Relaxed surfaces of BiInB2O6 (R-3)

Miller indices refer to the conventional cell with roughly a = 5.0 Å, c = 16.3 Å. A slab's termination, or an adsorbate's site, needn't be the most stable one. Unless it was free, the lattice is the bulk crystal's, which may come from another functional.

A (10-14) slab (8 B, 4 Bi, 4 In and 24 O atoms), relaxed in r2SCAN:
40
Lattice="4.9804 0 0 0 7.9223 0 0 0 25.1783" pbc="T T F"
O 0.943 3.663 7.458
O 4.512 7.397 7.588
B 0.085 0.592 8.119
O 1.475 0.731 8.141
Bi 2.601 6.471 8.095
O 3.749 4.417 8.195
In 2.502 2.628 8.322
B 0.169 4.41 8.282
O 4.295 1.566 8.759
O 0.771 5.232 9.227
O 3.201 6.791 10.219
O 1.949 2.733 10.399
Bi 4.931 1.696 11.095
In 4.963 5.69 11.113
O 1.078 7.551 11.06
B 2.449 7.555 11.115
B 2.488 3.746 11.166
O 3.855 3.859 11.225
O 1.695 4.567 11.932
O 3.119 0.402 12.026
O 0.796 1.884 13.246
O 4.351 6.049 13.152
O 3.616 2.592 13.954
B 0.002 2.705 14.012
In 2.507 0.762 14.066
Bi 2.54 4.756 14.083
B 0.042 6.819 14.063
O 1.412 6.823 14.118
O 0.542 3.719 14.779
O 4.269 7.583 14.959
O 1.72 1.22 15.952
O 3.176 4.886 16.419
B 2.322 2.042 16.897
In 4.969 3.824 16.856
O 3.722 2.035 16.984
O 1.015 5.721 17.037
B 2.405 5.86 17.06
Bi 4.87 7.903 17.083
O 2.959 6.977 17.59
O 1.548 2.788 17.721

A (10-17) slab (20 B, 10 Bi, 10 In and 60 O atoms), relaxed in r2SCAN:
100
Lattice="9.9608 0 0 -2.4902 11.4444 0 0 0 24.7278" pbc="T T F"
O 5.952 8.47 7.312
O 0.997 8.633 7.472
O -1.347 9.128 7.5
Bi -2.139 11.158 7.547
B 0.023 9.469 7.755
B 5.221 9.408 7.959
O 3.904 9.409 8.191
O 0.051 10.801 8.189
O 4.452 4.502 8.425
In 7.431 7.607 8.445
O -0.448 4.541 8.493
In 2.588 7.831 8.473
O 5.949 10.56 8.501
O 6.421 5.785 8.732
O 1.482 5.944 8.722
B 5.024 5.68 8.768
B 0.097 5.753 8.764
Bi 7.543 3.775 9.235
Bi 2.561 3.862 9.241
O -0.705 6.816 9.197
O 4.29 6.752 9.232
O 0.796 0.954 9.295
O 5.782 0.884 9.398
O 8.62 1.829 9.882
O 3.675 1.904 9.898
B 0.018 1.896 9.972
B 5.076 1.88 9.95
In 7.424 0.016 10.281
In 2.59 0.101 10.255
O 6.905 8.436 10.343
O 1.976 8.452 10.403
O 0.69 2.865 10.641
O 5.704 2.954 10.578
O -1.13 9.778 10.633
B 7.473 9.632 10.749
B 2.506 9.612 10.903
O 3.858 9.749 11.119
O 3.166 4.633 11.217
O 8.155 4.588 11.191
Bi -0.086 7.619 11.348
O 1.668 10.618 11.328
O 6.685 10.62 11.301
Bi 4.923 7.594 11.399
O 1.039 5.592 11.771
O 6.044 5.559 11.8
B 7.416 5.591 11.833
B 2.415 5.629 11.855
O 1.922 0.887 12.207
O 6.869 0.91 12.272
In 4.988 3.747 12.351
In -0.008 3.773 12.377
O 3.058 6.633 12.521
O 8.072 6.61 12.456
B 2.565 1.891 12.873
B 7.525 1.929 12.895
O 8.897 1.961 12.927
O 3.941 1.928 12.956
Bi -2.432 11.37 13.328
O 0.822 8.346 13.399
O 5.766 8.344 13.427
Bi 2.577 11.345 13.38
O 1.814 2.887 13.511
O 6.786 2.932 13.537
O -1.368 9.216 13.608
B -0.015 9.352 13.825
B 4.978 9.333 13.978
O -0.724 4.566 14.149
O 4.29 4.655 14.087
O 3.621 9.187 14.095
O 0.514 10.513 14.325
In 7.517 7.504 14.446
O 5.546 10.528 14.385
In 2.39 7.419 14.472
B -0.096 5.64 14.777
O 1.305 5.616 14.83
B 4.962 5.624 14.756
O 6.322 5.691 14.845
O -0.801 6.636 15.33
O 4.184 6.566 15.433
O 5.686 0.704 15.531
O 0.69 0.768 15.496
Bi 2.419 3.658 15.486
Bi 7.398 3.745 15.493
O 3.498 1.576 16.006
O 8.52 1.735 15.995
B -0.043 1.84 15.959
B 4.884 1.767 15.964
O 5.429 2.979 16.235
O 6.502 8.404 16.226
O 0.529 3.018 16.303
In -0.098 11.133 16.254
In 5.02 11.357 16.283
O 2.439 8.164 16.539
O -1.413 9.555 16.537
B 7.23 9.557 16.769
B 2.468 9.496 16.973
Bi 4.629 7.806 17.181
O 3.837 9.837 17.228
O 1.493 10.331 17.255
O 6.499 10.494 17.415

A (11-20) slab (10 B, 5 Bi, 5 In and 30 O atoms), relaxed in r2SCAN:
50
Lattice="6.161 0 0 2.135 7.6292 0 0 0 26.6549" pbc="T T F"
O 1.55 1.079 7.612
O 5.901 2.61 7.655
O 5.788 5.681 7.837
B 0.672 1.849 8.313
Bi 4.411 3.905 8.283
In 3.053 0.111 8.553
B 6.968 5.75 8.59
O 1.576 4.728 9.01
O 7.189 7.083 8.979
O 3.693 1.979 9.47
O 0.691 1.869 9.731
O 4.088 6.637 10.01
O 5.115 4.481 10.299
B 3.524 1.941 10.834
In 7.198 3.717 10.795
B 4.62 5.674 10.835
Bi 6.126 0.014 10.903
O 3.983 0.847 11.538
O 2.921 2.98 11.493
O 7.645 5.499 11.896
O 4.621 5.839 12.189
O 6.215 2.907 12.558
O 1.22 0.862 12.837
In 3.081 0 13.327
Bi 4.148 3.815 13.327
B 7.624 5.637 13.264
B 0.672 1.993 13.391
O 7.076 6.767 13.818
O 2.081 4.723 14.097
O 3.675 1.79 14.465
O 0.651 2.13 14.759
O 4.313 6.782 15.117
O 5.375 4.65 15.162
B 3.676 1.955 15.82
B 4.772 5.688 15.82
Bi 2.17 7.615 15.752
In 1.098 3.912 15.86
O 3.181 3.149 16.356
O 4.208 0.993 16.644
O 7.605 5.76 16.924
O 4.603 5.65 17.184
O 6.72 2.902 17.645
O 1.107 0.546 17.675
B 1.328 1.879 18.064
In 5.243 7.518 18.102
B 7.624 5.78 18.342
Bi 3.885 3.724 18.372
O 2.508 1.948 18.818
O 2.395 5.019 19
O 6.746 6.55 19.043
